Relaxed structures: Fd-3m Y2Ti2O7(110) on F-43m GaSb(110)

1 cell of Y2Ti2O7(110) on 3 of GaSb(110), with [1-10] along [1-1-2]; the film is strained by +5.0% and +5.0% in the plane and −3.0% along its normal. The learned potential PET-MAD placed the film on the substrate, for up to three pairs of terminations. DFT then relaxed up to 6 Å on each side of the interface, with the rest of the substrate held and the rest of the film rigid, and the same atoms of each slab alone.

The interface (33 Ga, 84 O, 33 Sb, 24 Ti and 24 Y atoms), relaxed in r2SCAN+rVV10:
198
Lattice="4.3202 6.1097 0 -8.6404 6.1097 0 0 0 60.48" pbc="T T F"
Sb -2.166 1.736 7.933
Sb -6.486 7.846 7.933
Sb -2.166 7.846 7.933
Ga -0.007 0.458 8.712
Ga -4.328 6.568 8.712
Ga -0.007 6.568 8.712
Ga -2.155 3.026 10.27
Ga -6.476 9.136 10.27
Ga -2.156 9.136 10.27
Sb -4.317 4.568 10.398
Sb 0.003 4.568 10.398
Sb -4.317 10.677 10.398
Ga 0.003 0.015 12.541
Sb -2.157 1.552 12.505
Ga -4.317 6.124 12.541
Ga 0.003 6.124 12.541
Sb -6.477 7.662 12.505
Sb -2.157 7.662 12.505
Ga -2.16 3.055 14.687
Ga 2.16 3.055 14.687
Sb -4.32 4.582 14.687
Sb 0 4.582 14.687
Ga -2.16 9.165 14.687
Sb -4.32 10.692 14.687
Ga 0 0 16.847
Sb -2.16 1.527 16.847
Ga -4.32 6.11 16.847
Ga 0 6.11 16.847
Sb -6.48 7.637 16.847
Sb -2.16 7.637 16.847
Ga -2.16 3.055 19.007
Ga 2.16 3.055 19.007
Sb -4.32 4.582 19.007
Sb 0 4.582 19.007
Ga -2.16 9.165 19.007
Sb -4.32 10.692 19.007
Ga 0 0 21.167
Sb -2.16 1.527 21.167
Ga -4.32 6.11 21.167
Ga 0 6.11 21.167
Sb -6.48 7.637 21.167
Sb -2.16 7.637 21.167
Ga -2.16 3.055 23.327
Ga 2.16 3.055 23.327
Sb -4.32 4.582 23.327
Sb 0 4.582 23.327
Ga -2.16 9.165 23.327
Sb -4.32 10.692 23.327
Ga 0.031 6.154 25.402
Sb -2.104 1.508 25.452
Ga -4.295 6.115 25.476
Sb -6.449 7.641 25.516
Sb -2.133 7.657 25.513
Ga -4.267 12.18 25.512
Ga -2.078 3.088 27.549
Sb 0.083 4.588 27.482
Sb -4.291 4.526 27.614
Ga -6.438 9.117 27.727
Sb -4.259 10.634 27.678
Ga -2.128 9.05 27.782
Ga -4.097 6.432 29.396
Ga 0.085 6.198 29.54
Ga 0.082 0.132 29.678
Sb -2.067 1.745 29.799
Sb -6.337 7.693 30.01
Sb -1.988 7.779 30.129
O 0.892 4.769 30.597
O -4.613 11.476 31.399
Ti 2.192 5.337 31.727
Y -0.13 3.156 31.895
O -1.355 4.997 31.936
O 1.92 3.985 32.899
O 1.603 6.449 33.044
O 0.756 1.523 33.333
O -5.472 5.885 33.281
Y -3.367 11.448 33.3
O -1.754 2.878 33.439
O -0.882 7.52 33.421
Ti -1.337 5.743 33.491
Y -5.651 8.21 33.497
O -3.731 9.276 33.495
Ti 0.984 8.163 33.754
O -2.8 5.977 34.622
O -4.359 3.439 34.682
O -0.148 4.92 34.665
Ti 1.824 5.136 34.938
Ti -4.662 5.426 34.88
Y -2.287 8.571 34.88
O 3.675 5.706 35.031
Y -0.491 1.898 35.09
O 1.559 7.44 35.3
O 2.188 3.347 35.365
O -6.61 4.84 35.376
O -4.983 7.255 35.458
O 1.259 5.416 36.712
O -1.376 3.186 36.797
O -4.146 4.924 36.761
Y -1.077 5.393 36.807
O -7.625 7.259 36.755
O -1.293 7.676 36.764
Ti -5.546 8.473 36.816
O -3.947 9.426 36.826
Ti -3.412 11.467 36.806
Y -3.607 2.706 36.868
O 2.078 3.34 38.188
O -6.599 4.863 38.177
O 3.793 5.801 38.213
O -4.821 7.333 38.213
Y -0.279 2.29 38.488
Ti 1.984 5.322 38.472
Ti -4.565 5.362 38.538
Y -2.512 8.346 38.495
O -4.387 3.339 38.832
O -0.147 4.827 38.806
O -2.692 5.807 38.8
O 1.646 7.33 38.804
O 0.819 1.486 40.232
O -1.769 3.273 40.241
O 2.463 4.846 40.235
Ti -1.25 5.409 40.205
O -5.311 5.758 40.244
O -1.019 7.33 40.222
Y -5.728 8.443 40.243
Ti 0.883 8.438 40.205
O -3.591 9.187 40.227
Y -3.485 11.441 40.224
O -4.402 3.34 41.643
O -0.118 4.863 41.632
O -2.687 5.801 41.668
O 1.659 7.333 41.668
Ti -4.496 5.322 41.928
Y -2.439 8.4 41.943
Y -0.352 2.236 41.95
Ti 1.915 5.362 41.993
O 2.094 3.339 42.288
O -6.628 4.827 42.261
O 3.788 5.807 42.255
O -4.834 7.33 42.26
O -1.431 3.077 43.682
O -4.017 4.846 43.69
Y -1.325 5.331 43.679
O 1.169 5.758 43.7
O -7.499 7.33 43.677
O -1.341 7.596 43.687
Ti -5.597 8.438 43.66
Y 0.752 8.443 43.699
O -3.929 9.383 43.696
Ti -3.41 11.518 43.66
O 2.078 3.34 45.099
O -6.599 4.863 45.087
O 3.793 5.801 45.124
O -4.821 7.333 45.123
Y -0.279 2.29 45.399
Ti 1.984 5.322 45.383
Ti -4.565 5.362 45.449
Y -2.512 8.346 45.405
O -4.387 3.339 45.743
O -0.147 4.827 45.717
O -2.692 5.807 45.711
O 1.646 7.33 45.715
Y -3.384 11.492 47.003
Ti -3.329 2.36 47.084
O -1.819 3.35 47.077
Ti -1.244 5.447 47.099
O -5.368 5.65 47.123
O -1.144 7.367 47.114
O -3.655 9.27 47.073
O 0.762 1.525 47.237
O 2.415 4.909 47.212
Y -5.865 8.779 47.223
O -4.405 3.312 48.523
O -0.135 5.043 48.547
O -2.713 5.732 48.524
O 1.686 7.349 48.607
Ti -4.475 5.222 48.693
Y -2.448 8.448 48.748
O -4.826 7.335 48.999
O -6.635 4.72 49.073
Ti 1.716 5.492 49.22
Y -0.304 1.976 49.265
O 1.957 3.355 49.432
O 3.614 5.79 49.659
Ti -5.662 8.12 50.404
O -1.58 3.188 50.538
O -4.1 4.859 50.497
Y -1.423 5.374 50.511
O -7.277 7.083 50.484
O -4.011 9.371 50.537
Ti -3.319 11.272 50.519
O -1.541 7.724 50.577
Y 0.686 8.511 50.57
O 0.834 6.029 50.729
O -6.641 4.727 52.006
O -4.956 7.391 51.981
Y -2.903 8.304 52.13
Ti -4.473 5.167 52.216
O -2.794 6.003 52.469
O -4.296 3.438 52.584

The strained slab of Fd-3m Y2Ti2O7(110) alone (84 O, 24 Ti and 24 Y atoms), relaxed in r2SCAN+rVV10:
132
Lattice="4.3202 6.1097 0 -8.6404 6.1097 0 0 0 34.56" pbc="T T F"
O 3.833 5.537 6.651
O 1.843 3.287 6.823
Ti 2.161 5.166 7.047
Y -0.322 2.6 7.127
O -0.256 4.824 7.229
O 1.788 7.215 7.321
O -5.594 5.948 8.555
O 0.675 1.488 8.679
O -1.716 3.23 8.743
O -0.675 7.15 8.748
Y -5.735 8.33 8.733
O -3.704 9.164 8.705
Y -3.605 11.359 8.693
O 2.586 4.857 8.757
Ti -1.123 5.276 8.778
Ti 1.042 8.078 8.789
O -2.781 5.818 9.646
O -4.379 3.332 9.805
Ti -4.676 5.379 10.046
Y -2.196 8.302 9.994
O -0.021 4.807 10.14
O 1.756 7.284 10.25
Y -0.387 1.981 10.497
Ti 2.018 5.107 10.547
O -6.567 4.711 10.637
O 2.189 3.27 10.71
O -4.92 7.207 10.713
O 3.858 5.718 10.753
O -4.017 4.839 12.031
O -1.279 7.6 12.009
Y -3.6 2.618 12.083
O -1.386 3.098 12.138
O 1.227 5.599 12.139
O -7.46 7.363 12.133
Ti -3.415 11.1 12.101
Y -1.122 5.332 12.209
Ti -5.729 8.164 12.151
O -3.911 9.353 12.187
O 2.165 3.279 13.516
O -6.511 4.802 13.504
O 3.88 5.74 13.541
O -4.734 7.271 13.54
Y -0.192 2.229 13.816
Ti 2.071 5.261 13.8
Y -2.425 8.285 13.822
Ti -4.478 5.301 13.866
O -0.06 4.766 14.134
O -2.605 5.746 14.128
O 1.733 7.269 14.132
O -4.299 3.277 14.16
Ti -1.163 5.348 15.533
O -0.932 7.268 15.549
Ti 0.97 8.377 15.532
O 0.906 1.425 15.559
O -1.682 3.212 15.568
O 2.551 4.785 15.563
O -5.224 5.697 15.572
Y -5.641 8.381 15.571
O -3.504 9.126 15.555
Y -3.398 11.379 15.552
O -4.315 3.279 16.971
O -0.031 4.802 16.96
O -2.6 5.74 16.996
O 1.746 7.271 16.996
Y -0.265 2.175 17.278
Ti -4.409 5.261 17.255
Ti 2.002 5.301 17.321
Y -2.352 8.339 17.271
O 2.181 3.278 17.615
O -6.54 4.766 17.589
O 3.875 5.746 17.583
O -4.747 7.269 17.588
O -1.344 3.016 19.01
O -3.93 4.785 19.018
Y -1.238 5.27 19.007
O 1.256 5.697 19.027
O -7.412 7.268 19.005
O -1.254 7.535 19.015
Ti -5.51 8.377 18.988
Y 0.839 8.381 19.026
O -3.842 9.321 19.024
Ti -3.323 11.457 18.988
O 2.165 3.279 20.427
O -6.511 4.802 20.415
O 3.88 5.74 20.451
O -4.734 7.271 20.451
Y -0.192 2.229 20.726
Ti 2.071 5.261 20.711
Y -2.425 8.285 20.733
Ti -4.478 5.301 20.777
O -0.06 4.766 21.045
O -2.605 5.746 21.038
O 1.733 7.269 21.043
O -4.299 3.277 21.071
Y -3.297 11.431 22.33
Ti -3.242 2.299 22.411
O -1.732 3.288 22.404
Ti -1.157 5.386 22.427
O -1.056 7.306 22.442
O -3.568 9.209 22.4
O 2.502 4.847 22.54
O -5.281 5.588 22.451
O 0.849 1.464 22.564
Y -5.778 8.718 22.55
O -4.318 3.251 23.851
O -0.048 4.981 23.875
O -2.626 5.67 23.852
O 1.773 7.287 23.935
Ti -4.388 5.161 24.021
Y -2.361 8.387 24.076
O -4.739 7.274 24.327
O -6.548 4.659 24.401
Ti 1.803 5.43 24.547
Y -0.217 1.915 24.593
O 2.044 3.294 24.76
O 3.702 5.729 24.987
Ti -5.575 8.059 25.732
O -4.013 4.798 25.824
Y -1.336 5.313 25.838
O -7.19 7.022 25.811
Ti -3.232 11.211 25.847
O -1.492 3.127 25.865
O -1.453 7.663 25.905
Y 0.773 8.45 25.898
O -3.924 9.309 25.865
O 0.921 5.968 26.057
O -6.554 4.665 27.334
O -4.869 7.33 27.309
Ti -4.385 5.106 27.544
Y -2.816 8.243 27.457
O -2.707 5.942 27.796
O -4.209 3.377 27.912
